Relaxed structures: Fm-3m LiF(100) on Pbam Bi2Al4O9(001)

8 cells of LiF(100) on 1 of Bi2Al4O9(001), with [010] along [100]; the film is strained by +2.1% and −3.0% in the plane and +0.6% along its normal. The learned potential PET-MAD placed the film on the substrate, for up to three pairs of terminations. DFT then relaxed up to 6 Å on each side of the interface, with the rest of the substrate held and the rest of the film rigid, and the same atoms of each slab alone.

The interface (32 Al, 16 Bi, 72 F, 72 Li and 72 O atoms), relaxed in r2SCAN+rVV10:
264
Lattice="7.6954 0 0 0 8.1016 0 0 0 56" pbc="T T F"
O 4.895 3.66 7.414
O 6.647 7.711 7.414
Bi 4.872 1.595 7.535
Bi 6.675 5.645 7.54
O 6.567 1.714 8.837
O 3.259 2.251 8.803
O 4.977 5.763 8.837
O 0.592 6.307 8.803
Al 7.449 0.026 8.977
Al 4.092 4.074 8.977
O 1 0.72 10.109
O 2.845 4.769 10.107
Al 2.677 1.298 10.197
Al 1.171 5.353 10.197
Al 6.632 2.748 10.304
Al 4.911 6.797 10.305
O 5.025 3.432 10.373
O 0.109 4.003 10.441
O 6.516 7.486 10.373
O 3.732 8.045 10.447
Al 0.004 0.007 11.634
O 2.818 2.42 11.6
Al 3.842 4.057 11.633
O 1.028 6.472 11.601
O 6.767 1.679 11.713
O 4.777 5.726 11.713
O 1.102 0.554 13.088
Bi 5.132 1.337 13.088
Bi 1.285 2.713 13.088
O 4.949 3.496 13.088
O 2.746 4.605 13.088
Bi 6.411 5.388 13.088
Bi 2.563 6.764 13.088
O 6.594 7.547 13.088
O 6.722 1.67 14.509
O 2.874 2.381 14.509
O 4.821 5.721 14.509
O 0.974 6.432 14.509
Al 0 0 14.566
Al 3.848 4.051 14.566
O 3.848 0 15.927
O 1.058 0.706 15.927
Al 2.703 1.313 15.927
Al 6.551 2.737 15.927
O 4.905 3.345 15.927
O 0 4.051 15.927
O 2.79 4.757 15.927
Al 1.145 5.364 15.927
Al 4.992 6.788 15.927
O 6.638 7.396 15.927
Al 0 0 17.288
O 6.722 1.67 17.344
O 2.874 2.381 17.344
Al 3.848 4.051 17.288
O 4.821 5.721 17.344
O 0.974 6.432 17.344
O 1.102 0.554 18.765
Bi 5.132 1.337 18.765
Bi 1.285 2.713 18.765
O 4.949 3.496 18.765
O 2.746 4.605 18.765
Bi 6.411 5.388 18.765
Bi 2.563 6.764 18.765
O 6.594 7.547 18.765
Al 0 0 20.242
O 6.722 1.67 20.186
O 2.874 2.381 20.186
Al 3.848 4.051 20.242
O 4.821 5.721 20.186
O 0.974 6.432 20.186
O 3.848 0 21.603
O 1.058 0.706 21.603
Al 2.703 1.313 21.603
Al 6.551 2.737 21.603
O 4.905 3.345 21.603
O 0 4.051 21.603
O 2.79 4.757 21.603
Al 1.145 5.364 21.603
Al 4.992 6.788 21.603
O 6.638 7.396 21.603
Al 0 0 22.964
O 6.722 1.67 23.021
O 2.874 2.381 23.021
Al 3.848 4.051 22.964
O 4.821 5.721 23.021
O 0.974 6.432 23.021
O 1.086 0.55 24.423
Bi 5.121 1.321 24.417
O 2.763 4.598 24.434
Bi 6.422 5.368 24.429
O 6.574 7.536 24.447
Bi 1.319 2.694 24.479
O 4.969 3.485 24.453
Bi 2.533 6.745 24.464
O 2.96 2.34 25.84
O 0.9 6.403 25.824
O 6.64 1.617 25.918
Al 3.876 4.039 25.913
O 4.892 5.677 25.921
Al 7.672 8.095 25.893
O 1.165 0.662 27.141
O 7.63 4.031 27.187
O 2.686 4.705 27.163
Al 1.053 5.345 27.248
Al 2.796 1.301 27.28
Al 6.502 2.71 27.339
O 3.876 8.048 27.334
O 4.844 3.322 27.412
Al 5.048 6.745 27.357
O 6.692 7.391 27.392
Al 0.225 0.015 28.541
Al 3.628 4.081 28.58
O 7.026 1.719 28.725
O 2.745 2.402 28.7
O 4.568 5.73 28.733
O 1.091 6.433 28.668
Bi 2.888 6.684 29.817
Bi 0.983 2.55 29.899
O 1.136 0.47 30.058
O 2.727 4.581 30.111
Li 2.309 4.511 32.139
F 2.184 2.483 32.416
F 2.222 6.569 32.423
Li 2.148 0.498 32.518
F 4.125 0.471 32.537
F 0.305 4.52 32.528
Li 6.055 0.492 32.621
Li 4.151 2.515 32.591
F 6.066 2.517 32.565
F 4.172 4.551 32.626
Li 6.071 4.55 32.605
Li 0.27 6.582 32.602
F 6.066 6.571 32.574
F 0.249 0.518 32.708
Li 4.188 6.551 32.725
Li 0.244 2.517 32.794
Li 0.289 0.47 34.61
F 2.215 0.488 34.57
Li 4.117 0.497 34.572
F 6.038 0.491 34.607
F 0.295 2.532 34.631
Li 2.22 2.542 34.603
F 4.123 2.506 34.565
Li 6.042 2.519 34.603
F 2.217 4.535 34.613
Li 4.119 4.524 34.561
F 6.076 4.539 34.59
Li 0.325 4.559 34.553
Li 2.211 6.526 34.589
F 0.303 6.552 34.576
F 4.129 6.57 34.598
Li 6.072 6.56 34.595
F 0.288 0.484 36.589
Li 2.213 0.485 36.586
F 4.132 0.49 36.591
Li 6.054 0.487 36.59
Li 0.289 2.523 36.601
F 2.216 2.51 36.593
Li 4.134 2.513 36.6
F 6.055 2.514 36.589
F 0.29 4.545 36.598
Li 2.215 4.538 36.586
F 4.142 4.536 36.588
Li 6.064 4.539 36.583
Li 0.291 6.554 36.6
F 2.213 6.567 36.589
Li 4.136 6.562 36.593
F 6.063 6.565 36.586
Li 0.289 0.488 38.589
F 2.213 0.488 38.589
Li 4.137 0.488 38.589
F 6.061 0.488 38.589
F 0.289 2.513 38.589
Li 2.213 2.513 38.589
F 4.137 2.513 38.589
Li 6.061 2.513 38.589
Li 0.289 4.538 38.589
F 2.213 4.538 38.589
Li 4.137 4.538 38.589
F 6.061 4.538 38.589
F 0.289 6.564 38.589
Li 2.213 6.564 38.589
F 4.137 6.564 38.589
Li 6.061 6.564 38.589
F 0.289 0.488 40.584
Li 2.213 0.488 40.584
F 4.137 0.488 40.584
Li 6.061 0.488 40.584
Li 0.289 2.513 40.584
F 2.213 2.513 40.584
Li 4.137 2.513 40.584
F 6.061 2.513 40.584
F 0.289 4.538 40.584
Li 2.213 4.538 40.584
F 4.137 4.538 40.584
Li 6.061 4.538 40.584
Li 0.289 6.564 40.584
F 2.213 6.564 40.584
Li 4.137 6.564 40.584
F 6.061 6.564 40.584
Li 0.289 0.488 42.58
F 2.213 0.488 42.58
Li 4.137 0.488 42.58
F 6.061 0.488 42.58
F 0.289 2.513 42.58
Li 2.213 2.513 42.58
F 4.137 2.513 42.58
Li 6.061 2.513 42.58
Li 0.289 4.538 42.58
F 2.213 4.538 42.58
Li 4.137 4.538 42.58
F 6.061 4.538 42.58
F 0.289 6.564 42.58
Li 2.213 6.564 42.58
F 4.137 6.564 42.58
Li 6.061 6.564 42.58
F 0.289 0.488 44.575
Li 2.213 0.488 44.575
F 4.137 0.488 44.575
Li 6.061 0.488 44.575
Li 0.289 2.513 44.575
F 2.213 2.513 44.575
Li 4.137 2.513 44.575
F 6.061 2.513 44.575
F 0.289 4.538 44.575
Li 2.213 4.538 44.575
F 4.137 4.538 44.575
Li 6.061 4.538 44.575
Li 0.289 6.564 44.575
F 2.213 6.564 44.575
Li 4.137 6.564 44.575
F 6.061 6.564 44.575
Li 0.292 0.49 46.582
F 2.215 0.487 46.573
Li 4.14 0.49 46.582
F 6.063 0.487 46.573
F 0.291 2.512 46.573
Li 2.216 2.515 46.582
F 4.139 2.512 46.573
Li 6.063 2.515 46.582
Li 0.292 4.541 46.582
F 2.215 4.538 46.573
Li 4.14 4.541 46.582
F 6.063 4.538 46.573
F 0.291 6.563 46.573
Li 2.216 6.566 46.582
F 4.139 6.563 46.573
Li 6.063 6.566 46.582
Li 2.216 0.486 48.526
Li 6.064 0.486 48.526
Li 0.292 2.512 48.526
Li 4.14 2.512 48.526
Li 2.216 4.537 48.526
Li 6.064 4.537 48.526
Li 0.292 6.562 48.526
Li 4.14 6.562 48.526
F 0.292 0.488 48.608
F 4.14 0.488 48.608
F 2.216 2.513 48.608
F 6.064 2.513 48.608
F 0.292 4.538 48.608
F 4.14 4.538 48.608
F 2.216 6.564 48.608
F 6.064 6.564 48.608

The strained slab of Fm-3m LiF(100) alone (72 F and 72 Li atoms), relaxed in r2SCAN+rVV10:
144
Lattice="7.6954 0 0 0 8.1016 0 0 0 30.24" pbc="T T F"
F 0.293 0.485 7.111
F 4.14 0.485 7.111
F 2.217 2.511 7.111
F 6.064 2.51 7.111
F 0.293 4.536 7.111
F 4.14 4.536 7.111
F 2.216 6.561 7.111
F 6.064 6.561 7.111
Li 2.216 0.481 7.17
Li 6.065 0.484 7.169
Li 0.293 2.509 7.17
Li 4.14 2.508 7.17
Li 2.217 4.534 7.17
Li 6.064 4.534 7.17
Li 0.292 6.556 7.172
Li 4.141 6.559 7.17
Li 0.292 0.485 9.12
F 2.216 0.485 9.132
Li 4.14 0.484 9.12
F 6.064 0.485 9.132
F 0.292 2.511 9.132
Li 2.216 2.509 9.119
F 4.14 2.511 9.132
Li 6.064 2.509 9.12
Li 0.292 4.535 9.121
F 2.216 4.536 9.132
Li 4.14 4.534 9.12
F 6.064 4.536 9.132
F 0.292 6.561 9.132
Li 2.216 6.561 9.12
F 4.14 6.561 9.132
Li 6.064 6.561 9.12
F 0.292 0.486 11.128
Li 2.215 0.485 11.129
F 4.139 0.486 11.128
Li 6.063 0.484 11.128
Li 0.291 2.51 11.129
F 2.216 2.511 11.128
Li 4.139 2.51 11.129
F 6.063 2.511 11.128
F 0.292 4.537 11.128
Li 2.215 4.536 11.128
F 4.139 4.537 11.128
Li 6.063 4.535 11.129
Li 0.292 6.561 11.129
F 2.216 6.562 11.128
Li 4.139 6.56 11.129
F 6.063 6.562 11.128
Li 0.291 0.486 13.126
F 2.215 0.486 13.126
Li 4.139 0.486 13.126
F 6.063 0.486 13.126
F 0.291 2.511 13.126
Li 2.215 2.511 13.126
F 4.139 2.511 13.126
Li 6.063 2.511 13.126
Li 0.291 4.537 13.126
F 2.215 4.537 13.126
Li 4.139 4.537 13.126
F 6.063 4.537 13.126
F 0.291 6.562 13.126
Li 2.215 6.562 13.126
F 4.139 6.562 13.126
Li 6.063 6.562 13.126
F 0.291 0.486 15.122
Li 2.215 0.486 15.122
F 4.139 0.486 15.122
Li 6.063 0.486 15.122
Li 0.291 2.511 15.122
F 2.215 2.511 15.122
Li 4.139 2.511 15.122
F 6.063 2.511 15.122
F 0.291 4.537 15.122
Li 2.215 4.537 15.122
F 4.139 4.537 15.122
Li 6.063 4.537 15.122
Li 0.291 6.562 15.122
F 2.215 6.562 15.122
Li 4.139 6.562 15.122
F 6.063 6.562 15.122
Li 0.291 0.486 17.117
F 2.215 0.486 17.117
Li 4.139 0.486 17.117
F 6.063 0.486 17.117
F 0.291 2.511 17.117
Li 2.215 2.511 17.117
F 4.139 2.511 17.117
Li 6.063 2.511 17.117
Li 0.291 4.537 17.117
F 2.215 4.537 17.117
Li 4.139 4.537 17.117
F 6.063 4.537 17.117
F 0.291 6.562 17.117
Li 2.215 6.562 17.117
F 4.139 6.562 17.117
Li 6.063 6.562 17.117
F 0.291 0.486 19.113
Li 2.215 0.486 19.113
F 4.139 0.486 19.113
Li 6.063 0.486 19.113
Li 0.291 2.511 19.113
F 2.215 2.511 19.113
Li 4.139 2.511 19.113
F 6.063 2.511 19.113
F 0.291 4.537 19.113
Li 2.215 4.537 19.113
F 4.139 4.537 19.113
Li 6.063 4.537 19.113
Li 0.291 6.562 19.113
F 2.215 6.562 19.113
Li 4.139 6.562 19.113
F 6.063 6.562 19.113
Li 0.294 0.488 21.12
F 2.217 0.485 21.111
Li 4.141 0.488 21.12
F 6.064 0.485 21.111
F 0.293 2.511 21.111
Li 2.218 2.514 21.12
F 4.141 2.511 21.111
Li 6.065 2.514 21.12
Li 0.294 4.539 21.12
F 2.217 4.536 21.111
Li 4.141 4.539 21.12
F 6.064 4.536 21.111
F 0.293 6.561 21.111
Li 2.218 6.565 21.12
F 4.141 6.561 21.111
Li 6.065 6.565 21.12
F 0.294 0.486 23.145
Li 2.218 0.485 23.063
F 4.142 0.486 23.145
Li 6.065 0.485 23.063
Li 0.294 2.51 23.063
F 2.218 2.511 23.145
Li 4.142 2.51 23.063
F 6.066 2.511 23.145
F 0.294 4.537 23.145
Li 2.218 4.535 23.063
F 4.142 4.537 23.145
Li 6.065 4.535 23.063
Li 0.294 6.561 23.063
F 2.218 6.562 23.145
Li 4.142 6.561 23.063
F 6.066 6.562 23.145
